Relaxed surfaces of Co2MnSi (Fm-3m)

Miller indices refer to the conventional cell with roughly a = 5.6 Å. A slab's termination, or an adsorbate's site, needn't be the most stable one. Unless it was free, the lattice is the bulk crystal's, which may come from another functional.

A (110) slab (10 Co, 5 Mn and 5 Si atoms, net moment 24.5 μB), relaxed in RPBE:
20
Lattice="4.0098 0 0 0 5.6706 0 0 0 22.2995" pbc="T T F"
Mn 0 0 7.002
Co 2.005 1.498 7.237
Si 0 2.835 7.189
Co 2.005 4.173 7.237
Si 2.005 0 9.098
Co 0 1.404 9.157
Mn 2.005 2.835 9.182
Co 0 4.267 9.157
Mn 0 0 11.15
Co 2.005 1.4 11.15
Si 0 2.835 11.15
Co 2.005 4.27 11.15
Co 0 1.404 13.143
Mn 2.005 2.835 13.117
Co 0 4.267 13.143
Si 2.005 0 13.202
Co 2.005 1.498 15.063
Si 0 2.835 15.111
Co 2.005 4.173 15.063
Mn 0 0 15.298

A (110) slab with Cl added as an adsorbate (1 Cl, 20 Co, 10 Mn and 10 Si atoms, net moment 49.3 μB), relaxed in RPBE with the first 24 atoms held:
41
Lattice="4.0098 5.6706 0 -4.0098 5.6706 0 0 0 22.2995" pbc="T T F"
Mn 0 0 5.752
Mn 0 5.671 5.752
Si 0 2.835 5.939
Si 0 8.506 5.939
Co -2.005 4.173 5.987
Co 2.005 4.173 5.987
Co -2.005 7.169 5.987
Co 2.005 7.169 5.987
Si -2.005 5.671 7.848
Si 2.005 5.671 7.848
Co 0 1.404 7.907
Mn -2.005 2.835 7.932
Mn 2.005 2.835 7.932
Co 0 4.267 7.907
Co 0 7.074 7.907
Co 0 9.937 7.907
Mn 0 0 9.9
Si 0 2.835 9.9
Co -2.005 4.27 9.9
Co 2.005 4.27 9.9
Mn 0 5.671 9.9
Co -2.005 7.071 9.9
Co 2.005 7.071 9.9
Si 0 8.506 9.9
Co -0.001 1.399 11.897
Mn -2.005 2.849 11.873
Co 0.001 4.272 11.897
Si -2.005 5.671 11.926
Co 0.001 7.069 11.897
Mn -2.005 8.492 11.873
Co -0.001 9.943 11.897
Si 2.005 5.671 11.956
Si 0 2.835 13.829
Co -2.005 4.188 13.843
Co 2.005 4.163 13.811
Co -2.005 7.153 13.843
Co 2.005 7.178 13.811
Si 0 8.506 13.829
Mn 0.044 5.671 14.075
Mn 3.965 5.671 14.075
Cl -2.005 5.672 15.697

A (110) slab (20 Co, 10 Mn and 10 Si atoms, net moment 49 μB), relaxed in RPBE with the first 24 atoms held:
40
Lattice="4.0098 5.6706 0 -4.0098 5.6706 0 0 0 22.2995" pbc="T T F"
Mn 0 0 5.752
Mn 0 5.671 5.752
Si 0 2.835 5.939
Si 0 8.506 5.939
Co -2.005 4.173 5.987
Co 2.005 4.173 5.987
Co -2.005 7.169 5.987
Co 2.005 7.169 5.987
Si -2.005 5.671 7.848
Si 2.005 5.671 7.848
Co 0 1.404 7.907
Mn -2.005 2.835 7.932
Mn 2.005 2.835 7.932
Co 0 4.267 7.907
Co 0 7.074 7.907
Co 0 9.937 7.907
Mn 0 0 9.9
Si 0 2.835 9.9
Co -2.005 4.27 9.9
Co 2.005 4.27 9.9
Mn 0 5.671 9.9
Co -2.005 7.071 9.9
Co 2.005 7.071 9.9
Si 0 8.506 9.9
Co 0 1.403 11.892
Mn -2.005 2.836 11.868
Mn 2.005 2.835 11.868
Co 0 4.268 11.892
Co 0 7.074 11.892
Co 0 9.938 11.892
Si -2.005 5.671 11.952
Si 2.005 5.671 11.953
Co -2.005 4.174 13.815
Co 2.005 4.17 13.815
Co -2.005 7.168 13.815
Co 2.005 7.171 13.815
Si 0 2.835 13.858
Si 0 8.506 13.858
Mn -0.001 0 14.045
Mn 0.001 5.671 14.045
